Relaxed point defects in LaSrAl6 (P-6m2)

Each is one defect in a periodic cell, named by the atoms that it adds and removes. Nearby atoms may have rearranged, and its site needn't be the most stable one. Unless it was free, the lattice is the bulk crystal's, which may come from another functional.

One interstitial H atom (Al12HLa2Sr2), relaxed in r2SCAN with the lattice free:
17
Lattice="3.3502 -5.838 0 6.7309 0.0177 0 0 0 9.3734" pbc="T T T"
Al 5.362 -4.664 2.34
Al 8.076 -4.686 2.312
Al 6.7 -2.347 2.34
Sr 3.336 -1.949 2.298
Al 6.722 -5.462 4.668
Al 5.364 -3.12 4.668
Al 8.071 -3.126 4.668
La 0.025 -0.038 4.668
Al 5.362 -4.664 6.995
Al 8.076 -4.686 7.024
Al 6.7 -2.347 6.996
Sr 3.336 -1.949 7.037
Al 6.718 -5.462 9.354
Al 5.384 -3.132 9.354
Al 8.07 -3.122 9.354
H 2.304 -1.354 9.354
La 0.031 -0.041 9.354
